Relaxed crystal structures

LiRh2Zn3 (Cmmm), relaxed in r2SCAN:
{"group": "Cmmm", "cell": {"a": 4.172, "b": 12.722, "c": 3.027}, "sites": [["Li", "2a", 0, 0, 0], ["Rh", "4i", 0, 0.3425, 0], ["Zn", "2c", 0.5, 0, 0.5], ["Zn", "4j", 0, 0.1751, 0.5]]}

Rh3Zn2Sb (P-3m1), relaxed in r2SCAN:
{"group": "P-3m1", "cell": {"a": 4.34, "c": 5.338}, "sites": [["Rh", "1a", 0, 0, 0], ["Rh", "2d", "1/3", "2/3", 0.3408], ["Zn", "2d", "1/3", "2/3", 0.8592], ["Sb", "1b", 0, 0, 0.5]]}

Rh3Zn2Ga (Cmmm), relaxed in r2SCAN:
{"group": "Cmmm", "cell": {"a": 4.225, "b": 12.677, "c": 5.974}, "sites": [["Rh", "4k", 0, 0, 0.2512], ["Rh", "8n", 0, 0.3317, 0.2543], ["Zn", "2b", 0.5, 0, 0], ["Zn", "2c", 0.5, 0, 0.5], ["Zn", "4i", 0, 0.1666, 0], ["Ga", "4j", 0, 0.1637, 0.5]]}

TiRhZn (P63/mmc), relaxed in r2SCAN:
{"group": "P6_3/mmc", "cell": {"a": 4.357, "c": 5.239}, "sites": [["Ti", "2a", 0, 0, 0], ["Rh", "2c", "1/3", "2/3", 0.25], ["Zn", "2d", "1/3", "2/3", 0.75]]}
